Relaxed structures from a DFT study of these cases:
- a Si dangling bond (backed by two Ge and one Si) with added S near the interface of HfO2/SiO2 on Si0.75Ge0.25(001) strained to Si
- a Si dangling bond (backed by two Ge and one Si) near the interface of HfO2/SiO2 on Si0.75Ge0.25(001) strained to Si

They can include metastable forms and reference structures, such as a clean host or a free molecule. Learned potentials proposed many of the starting structures, and made any amorphous part.

A periodic cell (Ge22H3Hf33O130SSi100, charge +1), relaxed in r2SCAN:
289
Lattice="10.8885 0 0 0 10.8885 0 1.0626 -0.3853 38.1647" pbc="T T T"
O 2.809 2.765 0.13
Si 4.025 3.857 0.21
Si 2.015 7.075 0.248
O 8.326 8.116 0.189
Si 9.475 9.272 0.193
Si 1.539 1.772 0.308
Si 4.093 9.437 0.319
Si 7.554 1.861 0.416
Si 7.246 6.931 0.389
Si 9.247 3.67 0.505
Si 0.245 8.126 1.487
Ge 2.811 0.085 1.596
Si 8.503 0.078 1.619
Si 5.695 2.78 1.591
Si 3.039 5.5 1.633
Ge 5.604 8.158 1.648
Ge 0.058 2.698 1.891
Ge 8.279 5.366 1.861
Si 4.305 1.397 2.937
Ge 1.559 4.202 3.004
Si 9.814 6.799 2.964
Si 1.5 9.51 2.978
Ge 7.023 9.619 2.954
Si 4.314 6.791 3.107
Si 9.719 1.245 3.242
Si 6.87 4.063 3.192
Si 5.605 0.035 4.39
Ge 2.942 2.741 4.402
Si 2.898 8.193 4.383
Ge 8.405 8.172 4.377
Si 8.316 2.696 4.479
Si 0.188 5.496 4.461
Si 5.614 5.471 4.549
Si 0.25 10.81 4.512
Si 6.955 1.346 5.789
Si 1.581 1.357 5.815
Si 4.246 4.108 5.832
Si 9.72 4.086 5.798
Si 1.559 6.841 5.771
Si 7.029 6.829 5.828
Si 4.273 9.541 5.776
Si 9.737 9.504 5.819
Si 2.955 0.032 7.19
Ge 8.343 -0.011 7.181
Si 0.202 2.725 7.182
Ge 5.599 2.706 7.189
Ge 2.886 5.477 7.21
Si 8.394 5.469 7.192
Ge 11.063 8.127 7.214
Si 5.647 8.191 7.186
Si 9.729 1.365 8.546
Si 4.276 1.359 8.615
Si 1.526 4.093 8.581
Ge 6.992 4.114 8.562
Si 4.309 6.818 8.567
Si 9.709 6.783 8.628
Si 6.993 9.521 8.591
Ge 1.564 9.556 8.565
Si 11.027 -0.006 9.941
Si 2.935 2.783 9.935
Si 5.678 0.019 9.965
Ge 8.35 2.692 9.984
Si 11.079 5.434 9.985
Si 5.623 5.462 9.976
Ge 2.955 8.169 9.991
Si 8.349 8.172 9.975
Si 1.543 1.384 11.16
Si 9.69 4.102 11.318
Si 1.55 6.796 11.35
Si 6.976 6.819 11.316
Si 4.365 9.552 11.317
Si 6.99 1.333 11.422
Si 4.3 4.103 11.383
Si 9.684 9.535 11.377
Ge 2.947 0.096 12.546
Ge 11.047 2.645 12.584
Si 2.965 5.525 12.73
Ge 8.32 5.461 12.734
Si 11.086 8.17 12.709
Si 8.325 -0.035 12.828
Si 5.652 2.723 12.793
Ge 5.675 8.182 12.784
Ge 1.552 4.065 13.909
Si 1.633 9.582 13.903
Si 4.279 1.321 14.106
Si 9.758 1.303 14.093
Si 9.735 6.838 14.102
Si 6.971 4.09 14.194
Si 4.223 6.903 14.208
Ge 7.024 9.515 14.379
Si 0.534 0.162 15.335
Si 2.63 2.497 15.262
Si 10.914 5.204 15.267
Si 8.702 2.953 15.355
Si 3.245 8.758 15.386
Si 5.045 10.411 15.437
Si 5.822 5.75 15.48
Si 8.246 7.822 15.656
O 1.556 1.367 15.755
O 9.811 4.089 15.809
O 7.054 6.74 15.896
H 0.802 5.816 16.363
O 3.06 3.305 16.593
O 8.17 2.172 16.68
O 11.18 10.226 16.729
H 5.291 -0.046 16.841
O 2.461 8.63 16.845
O 5.085 5.416 16.887
O 8.897 8.068 17.137
Si 1.266 9.346 17.715
O 6.473 3.563 18.017
Si 2.587 3.37 18.145
Si 7.846 2.714 18.179
O 1.061 3.964 18.236
O 10.022 5.892 18.152
Si 5.306 4.651 18.293
Si 9.778 7.479 18.384
O 11.212 8.227 18.396
O 2.682 1.883 18.738
O 9.221 3.455 18.656
O 3.823 4.208 18.809
Si 10.496 4.479 18.823
O 1.959 10.254 18.851
O 7.409 1.509 19.131
O 5.951 5.577 19.448
Si 2.065 0.75 19.699
O 8.988 7.723 19.796
O 0.565 1.276 20.046
O 6.66 10.066 20.134
Si 7.522 0.542 20.412
O 10.728 4.74 20.384
O 9.123 0.266 20.565
O 2.932 0.564 21.039
Si 6.391 5.193 20.966
Si 10.379 1.034 21.207
O 7.835 4.529 21.219
Si 9.194 7.993 21.391
Hf 5.995 8.805 21.48
O 5.286 4.158 21.583
O 6.393 6.667 21.66
O 10.374 8.954 21.717
O 7.08 1.204 21.806
O 3.251 5.755 21.808
O 10.023 2.42 22.046
Hf 9.712 4.462 21.996
O 4.142 8.228 22.013
O 9.322 6.583 22.239
O 7.861 8.581 22.217
O 2.857 3.136 22.314
Si 3.889 4.364 22.34
O 1.546 7.693 22.296
O 11.022 0.277 22.488
Si 3.011 7.184 22.513
O 5.375 10.288 22.731
Hf 3.156 1.032 22.953
O 11.294 4.815 23.293
Hf 0.69 9.232 23.271
O 2.578 9.951 23.441
Hf 7.583 6.646 23.493
Hf 6.577 0.85 23.696
O 4.908 1.968 23.74
O 1.586 1.81 23.877
O 3.838 4.602 23.996
O 6.47 5.013 23.957
Hf 10.432 1.535 24.112
O 8.861 4.866 24.098
O 8.406 1.985 24.155
O 3.347 7.21 24.189
O 5.877 7.625 24.179
Hf 1.845 3.826 24.32
Hf 4.432 9.197 24.281
O 11.465 7.828 24.805
Hf 10.434 6.034 24.881
O 8.739 7.461 24.933
O 10.634 10.598 24.883
O 6.218 10.148 25.042
Hf 5.037 5.926 25.123
O 3.715 0.341 25.198
Hf 7.502 3.609 25.156
O 10.999 3.076 25.402
O 1.383 5.48 25.613
O 6.583 1.671 25.701
Hf 4.544 2.205 25.876
O 2.716 3.01 26.044
O 5.589 4.016 26.068
Hf 2.155 7.318 26.156
O 3.714 8.774 26.18
O 6.706 6.269 26.452
O 3.762 6.026 26.65
O 8.601 9.774 26.669
O 9.792 5.995 26.752
Hf 6.816 -0.243 26.906
Hf 8.3 7.589 26.925
Hf 10.518 10.421 26.938
O 1.451 0.777 26.987
O 7.999 3.755 27.047
O 1.277 9.119 27.013
Hf 3.013 10.476 27.046
O 9.923 1.455 27.175
Hf 0.936 2.716 27.299
O 4.689 0.886 27.498
O 6.497 8.804 27.682
Hf 6.511 4.913 28.023
O 1.944 6.903 28.218
O 9.973 7.947 28.165
O 7.269 1.134 28.338
O 10.392 3.913 28.342
Hf 8.878 2.497 28.522
O 2.241 3.79 28.463
O 4.905 3.656 28.576
Hf 3.378 5.471 28.631
O 8.019 6.176 28.681
Hf 9.952 5.854 28.891
O 5.23 6.376 28.981
O 2.753 9.732 29.007
O 10.617 10.337 29.021
Hf 0.829 8.514 29.121
Hf 5.604 1.887 29.342
O 0.927 1.86 29.491
O 7.293 3.468 29.545
Hf 5.784 8.312 29.51
O 5.422 10.471 29.786
O 3.738 1.503 30.044
Hf 2.36 2.961 30.337
O 11.065 6.936 30.261
O 9.275 1.882 30.421
O 2.928 5.104 30.523
O 7.4 8.198 30.495
Hf 3.621 10.362 30.642
Hf 10.899 0.488 30.734
O 9.521 4.681 30.846
O 4.395 8.446 30.979
O 0.9 9.36 31.035
O 5.839 2.526 31.382
Hf 7.924 3.232 31.537
O 1.943 0.858 31.759
O 1.042 3.697 31.761
Si 10.558 4.502 32.06
Si 7.711 8.396 32.066
O 3.476 3.368 32.228
O 7.1 4.917 32.254
Hf 11.158 7.859 32.276
O 9.867 0.091 32.423
O 2.383 7.205 32.384
O 9.164 7.833 32.364
O 7.449 9.941 32.44
Hf 2.489 5.179 32.583
Si 4.82 2.604 32.656
O 7.773 1.69 32.773
O 11.212 5.797 32.763
O 3.243 9.831 32.792
O 6.489 7.584 32.87
O 4.271 1.117 33.038
Hf 4.078 7.939 33.029
Si 8.39 0.235 33.052
Si 2.765 0.456 33.129
O 9.724 3.544 33.122
O 4.728 5.928 33.064
Si 6.372 5.937 33.234
O 5.417 3.321 34
O 11.195 8.715 34.076
O 1.981 0.7 34.486
O 2.455 5.234 34.548
O 8.237 0.046 34.681
O 7.159 5.885 34.671
Si 9.956 3.389 34.784
O 3.472 7.669 34.908
O 11.458 2.755 35.044
O 9.616 4.886 35.275
O 8.755 2.502 35.384
O 9.3 7.438 35.429
O 3.452 2.534 35.494
Si 5.078 2.779 35.51
Si 2.517 6.503 35.537
Si 10.788 8.133 35.51
Si 1.921 1.931 35.554
Si 8.508 6.034 35.573
Si 7.777 1.231 35.672
O 6.163 1.55 35.659
O 1.029 7.046 35.906
O 5.417 3.76 36.783
O 10.79 9.21 36.774
O 1.822 1.24 37.038
O 3.052 5.956 36.975
O 7.952 5.903 37.111
O 8.114 0.779 37.189
H 5.807 9.633 37.283
S 11.621 4.349 37.537
O 4.014 7.981 38.059

A periodic cell (Ge22H3Hf33O130SSi100, net moment 1 μB), relaxed in r2SCAN:
289
Lattice="10.8885 0 0 0 10.8885 0 1.0626 -0.3853 38.1647" pbc="T T T"
Si 1.048 2.689 -0.002
O 2.674 2.813 0.078
O 8.315 8.135 0.15
Si 3.958 3.849 0.214
Si 9.476 9.28 0.217
Si 2.033 7.131 0.285
Si 7.194 6.994 0.405
Si 4.041 9.522 0.395
Si 7.537 1.865 0.461
Si 9.239 3.647 0.686
Si 0.25 8.148 1.514
Si 8.483 0.057 1.63
Si 5.648 2.768 1.591
Si 3.038 5.52 1.642
Ge 5.565 8.191 1.662
Ge 2.835 0.108 1.766
Ge 8.26 5.438 1.83
Ge 10.907 2.628 2.052
Si 4.341 1.397 3.036
Si 9.823 6.81 3.003
Si 1.521 9.481 3.049
Ge 7.016 9.608 2.997
Ge 1.575 4.2 3.06
Si 4.325 6.78 3.135
Si 6.884 4.061 3.162
Si 9.696 1.129 3.313
Si 5.638 0.026 4.443
Ge 2.96 2.751 4.435
Si 2.91 8.153 4.432
Ge 8.414 8.169 4.393
Si 8.322 2.678 4.475
Si 0.198 5.496 4.478
Si 5.639 5.45 4.553
Si 0.261 10.754 4.579
Si 6.979 1.346 5.834
Si 1.59 1.352 5.84
Si 9.726 4.075 5.808
Si 1.564 6.82 5.822
Si 7.04 6.818 5.846
Si 4.282 9.528 5.808
Si 4.267 4.106 5.866
Si 9.734 9.474 5.879
Si 2.962 0.024 7.206
Ge 8.362 -0.013 7.213
Si 0.206 2.716 7.194
Ge 5.611 2.701 7.209
Ge 2.903 5.465 7.234
Si 8.403 5.455 7.201
Ge 11.07 8.103 7.248
Si 5.658 8.177 7.203
Si 4.286 1.348 8.634
Si 9.745 1.359 8.58
Si 1.537 4.078 8.598
Ge 7.002 4.107 8.587
Si 4.318 6.81 8.595
Ge 1.57 9.55 8.588
Si 7.003 9.513 8.611
Si 9.714 6.76 8.654
Si 2.943 2.769 9.948
Si 5.686 0.008 9.978
Si 11.041 -0.015 9.959
Ge 8.361 2.688 9.994
Si 11.09 5.418 10.001
Si 5.633 5.453 9.988
Ge 2.964 8.164 10.002
Si 8.358 8.161 9.988
Si 1.554 1.375 11.183
Si 9.7 4.091 11.337
Si 6.983 6.812 11.333
Si 4.37 9.548 11.334
Si 7 1.326 11.434
Si 4.308 4.095 11.395
Si 1.559 6.789 11.364
Si 9.694 9.525 11.392
Ge 2.959 0.089 12.556
Ge 11.054 2.636 12.59
Si 2.974 5.516 12.738
Ge 8.332 5.457 12.735
Si 11.096 8.163 12.719
Si 8.334 -0.042 12.835
Si 5.659 2.713 12.8
Ge 5.68 8.176 12.787
Ge 1.56 4.055 13.919
Si 1.643 9.577 13.916
Si 4.289 1.313 14.12
Si 9.765 1.298 14.105
Si 9.742 6.832 14.113
Si 6.98 4.086 14.197
Si 4.232 6.896 14.216
Ge 7.029 9.508 14.385
Si 0.544 0.16 15.338
Si 2.639 2.486 15.262
Si 10.919 5.196 15.267
Si 8.71 2.953 15.35
Si 3.255 8.748 15.391
Si 5.051 10.398 15.445
Si 5.833 5.745 15.474
Si 8.246 7.818 15.651
O 1.567 1.36 15.779
O 9.818 4.083 15.832
O 7.059 6.732 15.921
H 0.805 5.807 16.368
O 3.069 3.299 16.599
O 8.168 2.179 16.684
O 11.184 10.225 16.741
H 5.292 -0.064 16.854
O 5.09 5.404 16.884
O 2.468 8.621 16.859
O 8.898 8.071 17.14
Si 1.27 9.34 17.711
Si 2.591 3.368 18.141
O 6.471 3.559 18.053
Si 7.848 2.714 18.177
O 1.063 3.957 18.246
O 10.021 5.892 18.162
Si 5.302 4.651 18.289
Si 9.78 7.481 18.376
O 11.215 8.226 18.409
O 2.689 1.885 18.75
O 9.221 3.452 18.675
O 3.82 4.21 18.817
Si 10.498 4.476 18.817
O 1.96 10.246 18.861
O 7.421 1.501 19.13
O 5.939 5.586 19.448
Si 2.064 0.746 19.692
O 8.987 7.722 19.797
O 0.563 1.276 20.043
O 6.66 10.065 20.134
Si 7.524 0.54 20.408
O 10.729 4.739 20.384
O 9.122 0.258 20.579
O 2.925 0.563 21.04
Si 6.381 5.193 20.959
Si 10.381 1.033 21.203
O 7.825 4.534 21.224
Si 9.189 7.991 21.386
Hf 5.991 8.799 21.468
O 5.278 4.157 21.582
O 6.38 6.665 21.661
O 10.361 8.957 21.729
O 7.075 1.203 21.802
O 3.243 5.756 21.806
O 10.02 2.418 22.046
Hf 9.707 4.463 21.982
O 4.136 8.23 22.02
O 9.32 6.582 22.239
O 7.851 8.575 22.213
O 2.845 3.138 22.311
Si 3.88 4.363 22.334
O 1.538 7.694 22.296
O 11.032 0.281 22.485
Si 3.003 7.184 22.512
O 5.378 10.281 22.726
Hf 3.146 1.033 22.946
O 11.286 4.817 23.289
Hf 0.685 9.236 23.27
O 2.575 9.951 23.44
Hf 7.575 6.642 23.484
Hf 6.572 0.848 23.688
O 4.902 1.966 23.73
O 1.581 1.813 23.879
O 3.83 4.6 23.991
O 6.46 5.011 23.951
Hf 10.426 1.539 24.105
O 8.4 1.985 24.149
O 8.852 4.869 24.098
O 3.339 7.207 24.188
O 5.869 7.623 24.177
Hf 1.836 3.828 24.314
Hf 4.428 9.194 24.271
O 11.46 7.832 24.805
Hf 10.427 6.04 24.871
O 8.732 7.468 24.922
O 10.624 10.599 24.875
O 6.207 10.149 25.041
Hf 7.495 3.611 25.145
Hf 5.027 5.926 25.117
O 3.706 0.345 25.192
O 10.991 3.078 25.396
O 1.375 5.483 25.609
O 6.575 1.673 25.693
Hf 4.536 2.208 25.863
O 2.71 3.015 26.041
O 5.583 4.017 26.061
Hf 2.149 7.318 26.155
O 3.706 8.776 26.173
O 6.698 6.275 26.439
O 3.757 6.026 26.651
O 9.785 6.006 26.742
O 8.59 9.785 26.661
Hf 6.802 -0.238 26.906
Hf 8.292 7.598 26.911
Hf 10.509 10.424 26.929
O 1.442 0.779 26.975
O 7.994 3.765 27.035
O 1.27 9.123 27.007
Hf 3.004 10.48 27.035
O 9.915 1.46 27.167
Hf 0.932 2.721 27.294
O 4.684 0.89 27.486
O 6.497 8.801 27.676
Hf 6.504 4.923 28.009
O 1.939 6.908 28.217
O 9.965 7.959 28.153
O 7.265 1.147 28.325
O 10.387 3.925 28.325
Hf 8.875 2.51 28.51
O 2.235 3.794 28.461
O 4.897 3.669 28.561
Hf 3.37 5.473 28.636
O 8.008 6.192 28.666
Hf 9.943 5.865 28.881
O 5.225 6.376 28.979
O 2.744 9.737 28.999
O 10.604 10.344 29.01
Hf 0.817 8.519 29.119
Hf 5.598 1.907 29.324
O 0.909 1.87 29.465
O 7.284 3.48 29.528
Hf 5.796 8.305 29.507
O 5.432 10.47 29.758
O 3.736 1.514 30.017
Hf 2.342 2.958 30.336
O 11.056 6.941 30.251
O 9.269 1.902 30.409
O 2.919 5.094 30.528
O 7.405 8.198 30.503
Hf 3.64 10.364 30.615
Hf 10.883 0.498 30.717
O 9.508 4.708 30.811
O 4.404 8.449 30.968
O 0.87 9.367 31.029
O 5.82 2.546 31.361
Hf 7.905 3.251 31.526
O 1.94 0.866 31.695
O 1.007 3.696 31.754
Si 10.535 4.531 32.033
Si 7.71 8.403 32.074
O 3.447 3.359 32.236
O 7.073 4.939 32.216
Hf 11.155 7.876 32.289
O 9.862 0.113 32.415
O 2.38 7.201 32.367
O 9.164 7.841 32.37
O 7.449 9.949 32.439
Si 4.805 2.604 32.641
Hf 2.469 5.178 32.596
O 7.76 1.697 32.741
O 11.206 5.808 32.752
O 3.217 9.825 32.75
O 6.486 7.595 32.878
Si 8.383 0.251 33.05
O 4.262 1.101 32.984
Hf 4.065 7.939 33.031
Si 2.75 0.453 33.067
O 9.646 3.63 33.099
O 4.724 5.937 33.073
Si 6.37 5.944 33.231
O 5.416 3.306 33.982
O 11.203 8.71 34.089
O 1.911 0.71 34.382
O 2.458 5.251 34.557
O 7.182 5.863 34.648
O 8.233 0.069 34.675
Si 9.911 3.435 34.751
O 11.434 2.837 34.92
O 3.436 7.689 34.895
O 8.723 2.529 35.329
Si 1.866 1.958 35.415
O 3.42 2.525 35.396
O 9.628 4.898 35.362
O 9.29 7.451 35.412
Si 5.055 2.765 35.495
Si 10.781 8.137 35.532
O 6.15 1.543 35.644
Si 8.495 6.054 35.602
Si 2.504 6.518 35.561
Si 7.771 1.25 35.676
O 11.885 7.015 35.909
O 5.366 3.738 36.77
O 10.804 9.21 36.784
O 1.688 1.338 36.903
O 3.054 6.002 36.998
O 7.899 5.958 37.115
O 8.153 0.833 37.183
H 5.784 9.74 37.382
S 11.894 4.117 37.641
O 4.002 8.048 38.054

A periodic cell (Ge22H3Hf33O130SSi100, charge -1), relaxed in r2SCAN:
289
Lattice="10.8885 0 0 0 10.8885 0 1.0626 -0.3853 38.1647" pbc="T T T"
O 2.84 2.735 0.151
O 8.325 8.055 0.163
Si 9.465 9.216 0.216
Si 4.042 3.836 0.259
Si 2.01 7.046 0.282
Si 4.095 9.376 0.343
Si 1.603 1.7 0.365
Si 7.251 6.856 0.36
Si 7.5 1.741 0.573
Si 9.142 3.52 0.734
Si 0.234 8.081 1.512
Ge 2.83 0.021 1.608
Ge 5.612 8.075 1.608
Si 5.662 2.736 1.663
Si 3.043 5.472 1.654
Si 8.511 10.864 1.694
Ge 0.083 2.625 1.885
Ge 8.225 5.333 1.895
Si 4.286 1.337 2.996
Ge 1.554 4.16 3.037
Si 9.795 6.75 3.007
Si 1.504 9.463 3.002
Ge 7.001 9.528 2.991
Si 4.325 6.753 3.126
Si 9.748 1.191 3.268
Si 6.845 4.024 3.252
Si 5.604 -0.025 4.402
Ge 2.925 2.697 4.412
Si 2.903 8.146 4.394
Ge 8.392 8.112 4.396
Si 8.327 2.648 4.489
Si 0.187 5.453 4.469
Si 0.251 10.755 4.541
Si 5.59 5.426 4.59
Si 1.575 1.315 5.842
Si 6.958 1.297 5.8
Si 9.72 4.044 5.82
Si 1.556 6.798 5.788
Si 4.269 9.495 5.802
Si 9.724 9.452 5.841
Si 4.222 4.056 5.863
Si 7.022 6.779 5.863
Ge 8.341 -0.052 7.189
Si 2.954 -0.007 7.202
Ge 5.597 2.659 7.187
Si 11.082 2.68 7.199
Ge 2.873 5.435 7.222
Si 8.392 5.42 7.208
Si 5.641 8.146 7.204
Ge 11.059 8.08 7.217
Si 4.276 1.32 8.628
Si 9.721 1.323 8.567
Si 1.516 4.054 8.599
Ge 6.984 4.067 8.577
Si 9.707 6.741 8.643
Si 4.299 6.774 8.585
Ge 1.554 9.517 8.576
Si 6.989 9.484 8.606
Si 11.024 -0.046 9.946
Si 2.932 2.745 9.941
Si 5.675 -0.018 9.974
Ge 8.343 2.653 9.988
Si 5.617 5.42 9.978
Si 11.072 5.395 9.999
Ge 2.948 8.132 9.992
Si 8.346 8.133 9.982
Si 1.537 1.348 11.17
Si 9.68 4.064 11.33
Si 6.969 6.78 11.324
Si 4.355 9.519 11.325
Si 6.986 1.299 11.434
Si 4.295 4.068 11.393
Si 1.546 6.762 11.36
Si 9.681 9.498 11.386
Ge 2.943 0.063 12.547
Ge 11.04 2.611 12.582
Ge 8.313 5.428 12.733
Si 2.962 5.492 12.735
Si 11.083 8.137 12.715
Si 8.323 -0.068 12.831
Si 5.647 2.689 12.799
Ge 5.666 8.149 12.777
Ge 1.547 4.03 13.912
Si 1.628 9.554 13.914
Si 4.273 1.29 14.113
Si 9.751 1.274 14.103
Si 9.728 6.805 14.106
Si 6.964 4.06 14.204
Si 4.22 6.875 14.213
Ge 7.018 9.48 14.377
Si 0.531 0.138 15.337
Si 2.627 2.467 15.262
Si 10.907 5.172 15.262
Si 8.696 2.926 15.356
Si 3.244 8.732 15.389
Si 5.042 10.376 15.435
Si 5.819 5.726 15.477
Si 8.239 7.794 15.649
O 1.554 1.34 15.77
O 9.806 4.06 15.822
O 7.052 6.709 15.916
H 0.795 5.785 16.359
O 3.055 3.28 16.597
O 8.167 2.152 16.693
O 11.177 10.21 16.741
H 5.285 -0.083 16.842
O 5.069 5.4 16.886
O 2.467 8.619 16.86
O 8.896 8.055 17.13
Si 1.267 9.332 17.719
O 6.477 3.567 18.02
Si 2.583 3.352 18.145
Si 7.843 2.708 18.183
O 1.059 3.951 18.244
O 10.013 5.88 18.155
Si 5.299 4.644 18.291
Si 9.775 7.469 18.376
O 11.214 8.208 18.398
O 2.672 1.868 18.747
O 9.22 3.443 18.667
O 3.82 4.188 18.812
Si 10.493 4.47 18.826
O 1.947 10.239 18.868
O 7.39 1.515 19.145
O 5.936 5.578 19.444
Si 2.054 0.738 19.711
O 8.986 7.728 19.788
O 11.443 1.268 20.056
O 6.643 10.075 20.146
Si 7.508 0.547 20.425
O 10.726 4.74 20.385
O 9.11 0.274 20.57
Si 6.385 5.205 20.963
O 2.92 0.564 21.052
Si 10.364 1.042 21.217
O 7.827 4.538 21.21
Si 9.195 8.005 21.381
Hf 5.982 8.817 21.5
O 5.279 4.174 21.586
O 6.393 6.683 21.647
O 10.378 8.963 21.706
O 7.071 1.21 21.818
O 3.242 5.767 21.808
O 10.012 2.431 22.046
Hf 9.704 4.471 21.998
O 4.122 8.239 21.964
O 9.32 6.594 22.226
O 7.864 8.595 22.209
O 2.859 3.146 22.315
Si 3.884 4.379 22.346
O 1.534 7.7 22.304
O 10.997 0.285 22.501
Si 3.005 7.202 22.506
O 5.359 10.307 22.743
Hf 3.158 1.046 22.966
O 11.288 4.824 23.285
Hf 0.682 9.247 23.276
O 2.572 9.96 23.442
Hf 7.582 6.67 23.486
Hf 6.573 0.864 23.715
O 4.91 1.991 23.745
O 1.579 1.82 23.869
O 6.46 5.042 23.942
O 3.829 4.623 23.997
Hf 10.425 1.544 24.135
O 8.853 4.89 24.086
O 5.871 7.661 24.146
O 8.401 2 24.154
O 3.352 7.237 24.179
Hf 1.835 3.839 24.322
Hf 4.421 9.224 24.298
O 11.466 7.851 24.808
Hf 10.43 6.062 24.869
O 8.74 7.501 24.907
O 10.632 10.604 24.889
Hf 7.489 3.636 25.145
Hf 5.035 5.954 25.12
O 6.199 10.173 25.061
O 3.705 0.364 25.188
O 11.002 3.089 25.398
O 1.38 5.503 25.6
O 6.579 1.698 25.704
Hf 4.542 2.232 25.885
O 2.714 3.031 26.042
O 5.581 4.042 26.051
Hf 2.154 7.335 26.168
O 3.716 8.794 26.186
O 6.701 6.306 26.424
O 3.762 6.049 26.651
O 9.781 6.034 26.723
O 8.572 9.826 26.654
Hf 6.785 -0.209 26.939
Hf 8.297 7.636 26.91
O 1.44 0.792 26.973
O 8.002 3.811 27.017
O 1.289 9.146 27.005
Hf 10.497 10.428 26.953
Hf 3.001 10.501 27.05
O 9.911 1.47 27.172
Hf 0.94 2.736 27.314
O 4.686 0.905 27.491
O 6.503 8.824 27.699
Hf 6.524 4.958 28.027
O 9.988 8.028 28.103
O 1.946 6.924 28.218
O 7.258 1.183 28.337
O 10.404 3.946 28.27
Hf 8.878 2.55 28.515
O 2.248 3.823 28.468
O 4.902 3.699 28.554
O 8.021 6.267 28.647
Hf 3.39 5.497 28.651
Hf 9.964 5.896 28.873
O 5.247 6.402 28.983
O 2.752 9.765 29.007
O 10.626 10.376 29.023
Hf 0.838 8.565 29.122
Hf 5.613 1.961 29.36
O 0.944 1.885 29.468
O 7.293 3.521 29.509
Hf 5.824 8.335 29.545
O 5.438 10.474 29.78
O 3.745 1.522 30.032
O 11.059 7.006 30.228
Hf 2.361 2.982 30.346
O 9.281 1.895 30.373
O 2.952 5.117 30.541
O 7.43 8.331 30.556
Hf 3.647 10.377 30.639
Hf 10.9 0.53 30.737
O 9.56 4.8 30.652
O 4.39 8.442 30.969
O 0.893 9.39 31.04
O 5.794 2.593 31.365
Hf 7.962 3.263 31.577
O 1.003 3.722 31.705
O 1.955 0.878 31.766
Si 10.476 4.514 31.97
O 7.034 4.974 32.146
Si 7.715 8.428 32.144
O 3.43 3.371 32.276
Hf 11.143 7.873 32.275
O 9.851 0.118 32.389
O 2.356 7.21 32.392
O 9.156 7.814 32.396
Hf 2.403 5.174 32.587
O 7.681 1.666 32.733
Si 4.811 2.639 32.664
O 11.181 5.804 32.683
O 7.473 9.928 32.664
O 9.522 3.579 32.832
O 3.271 9.837 32.771
O 6.459 7.596 32.869
O 4.297 1.129 33.018
Hf 4.055 7.92 33.044
Si 8.416 0.299 33.105
Si 2.797 0.46 33.119
O 4.705 5.936 33.086
Si 6.354 5.939 33.2
O 5.434 3.344 34.006
O 11.19 8.725 34.083
O 2.059 0.643 34.508
O 2.41 5.223 34.557
O 7.163 5.868 34.626
O 8.456 0.235 34.744
O 3.435 7.647 34.928
O 11.642 2.744 35.105
O 9.649 4.918 35.075
O 9.267 7.459 35.402
O 3.586 2.442 35.534
Si 5.188 2.806 35.538
Si 8.528 6.018 35.506
Si 10.761 8.139 35.512
Si 2.058 1.853 35.594
Si 2.474 6.484 35.56
O 6.362 1.673 35.685
Si 10.295 3.545 35.663
Si 7.961 1.32 35.818
O 9.003 2.576 35.801
O 11.862 7.016 35.894
O 5.44 3.783 36.833
O 10.78 9.188 36.796
O 2.942 5.909 37.015
O 1.906 1.182 37.072
O 8.017 5.824 37.056
O 8.128 0.695 37.301
H 5.804 9.59 37.312
S 11.185 4.301 37.43
O 4.007 7.935 38.037
